Relaxed surfaces of C5TiTaSc4 (Cm)

Miller indices refer to the conventional cell with roughly a = 5.6 Å, b = 9.8 Å, c = 5.6 Å, beta = 110.6°. A slab's termination, or an adsorbate's site, needn't be the most stable one. Unless it was free, the lattice is the bulk crystal's, which may come from another functional.

A (131) slab (25 C, 20 Sc, 5 Ta and 5 Ti atoms, net moment 1.4 μB), relaxed in r2SCAN with the first 11 atoms held:
55
Lattice="7.215 0 0 3.0287 8.8432 0 0 0 24.2053" pbc="T T F"
C 3.813 3.631 12.035
Sc 1.649 4.395 11.999
C 5.345 8.046 12.02
Sc 3.182 8.796 12.034
Ta 5.955 3.174 12.089
C 6.627 5.119 12.095
Ti 7.292 7.113 12.077
Sc 2.88 1.503 12.168
C 7.954 2.213 12.207
Sc 4.422 5.901 12.193
C 9.483 6.63 12.188
Sc 4.65 5.841 7.393
C 5.386 0.639 7.515
Sc 3.206 1.376 7.475
C 6.876 5.016 7.506
Sc 5.872 2.925 7.578
C 3.71 3.637 7.616
C 2.47 6.536 7.641
Sc 7.472 7.338 7.562
C 5.228 8.091 7.646
Ta 1.798 4.61 7.745
Ti 3.125 8.515 7.751
Sc 5.249 0.694 9.727
Sc 6.733 5.11 9.75
C 3.027 1.417 9.796
Ti 3.739 3.387 9.828
C 1.732 4.384 9.753
Ta 5.422 8.292 9.813
C 3.213 8.753 9.771
Sc 0.815 2.193 9.911
C 5.844 2.943 9.885
Sc 2.285 6.647 9.945
C 7.351 7.358 9.92
C 5.936 2.904 14.289
Sc 3.777 3.66 14.27
C 7.427 7.328 14.326
Sc 5.261 8.089 14.278
C 2.852 1.527 14.44
Ti 7.835 1.985 14.37
C 4.343 5.902 14.448
Ta 9.546 6.876 14.373
C 10.232 8.822 14.406
Sc 5.015 0.749 14.463
Sc 6.532 5.189 14.453
Ti 4.271 5.642 16.449
Ta 2.921 1.754 16.456
C 0.815 2.134 16.598
Sc 5.829 2.962 16.631
C 3.575 3.684 16.558
C 2.356 6.603 16.574
Sc 7.405 7.321 16.628
Sc 7.039 0.059 16.729
C 4.835 0.758 16.712
C 6.408 5.22 16.682
Sc 8.632 4.462 16.817

A (10-1) slab (25 C, 20 Sc, 5 Ta and 5 Ti atoms, net moment 3.6 μB), relaxed in r2SCAN with the first 11 atoms held:
55
Lattice="6.345 0 0 0 9.7869 0 0 0 24.7618" pbc="T T F"
Ti 6.316 0 12.124
C 1.605 1.521 12.377
C 4.78 1.497 12.376
Sc 3.194 3.148 12.385
Sc 6.325 3.141 12.398
C 4.755 4.893 12.359
Sc 3.194 6.639 12.385
Sc 6.325 6.646 12.398
C 1.605 8.265 12.377
C 4.78 8.29 12.376
Ta 3.161 0 12.638
Ti 3.177 0 7.657
C 4.769 1.518 7.738
Sc 0.079 3.123 7.709
Sc 3.122 3.121 7.748
C 1.59 4.893 7.735
Sc 0.079 6.664 7.709
Sc 3.122 6.666 7.748
C 4.769 8.268 7.738
C 1.619 1.486 7.759
C 1.619 8.301 7.759
Ta 0.001 0 7.989
Ti 1.568 4.893 9.732
C 0 0 10.041
Sc 4.791 1.76 10.039
C 0.004 3.391 10.016
C 3.198 3.371 10.033
C 0.004 6.396 10.016
C 3.198 6.415 10.033
Sc 4.791 8.027 10.039
Sc 1.56 1.759 10.077
Sc 1.56 8.028 10.077
Ta 4.753 4.893 10.303
Ti 4.748 4.893 14.464
C 3.157 0 14.67
Sc 1.587 1.721 14.704
Sc 4.746 1.735 14.739
C 0.005 3.375 14.722
C 3.196 3.39 14.737
C 0.005 6.412 14.722
C 3.196 6.397 14.737
Sc 1.587 8.066 14.704
Sc 4.746 8.052 14.739
Ta 1.593 4.893 14.998
Ti 3.104 0 16.791
Ta 6.285 0 17.025
C 1.616 1.487 16.996
C 4.819 1.531 17.015
Sc 0.067 3.104 17.04
Sc 3.126 3.094 17.05
C 1.602 4.893 17.007
Sc 0.067 6.683 17.04
Sc 3.126 6.693 17.05
C 1.616 8.3 16.996
C 4.819 8.256 17.015

A (001) slab (10 C, 8 Sc, 2 Ta and 2 Ti atoms, net moment 3 μB), relaxed in r2SCAN with the first 11 atoms held:
22
Lattice="5.6499 0 0 -2.8266 4.892 0 0 0 24.0811" pbc="T T F"
Ti 1.955 3.387 9.887
Sc 4.564 1.624 10.048
Sc -0.877 4.764 10.048
C 3.626 3.24 11.381
C 0.991 4.761 11.381
Sc 2.851 1.449 12.7
Sc -0.172 3.194 12.7
Ta 2.637 4.569 12.815
C 4.73 1.401 14.008
C 1.788 3.099 13.977
C -1.153 4.796 14.008
Sc 3.74 0.014 7.442
Sc -1.857 3.245 7.441
Ta 0.92 1.593 7.72
C 2.731 1.655 8.645
C 0.068 3.191 8.648
C 2.818 4.881 8.649
Ti 0.853 1.555 14.948
Sc 0.778 4.704 15.234
Sc 3.706 3.031 15.422
C 0.22 2.899 16.594
C 1.513 2.931 16.626
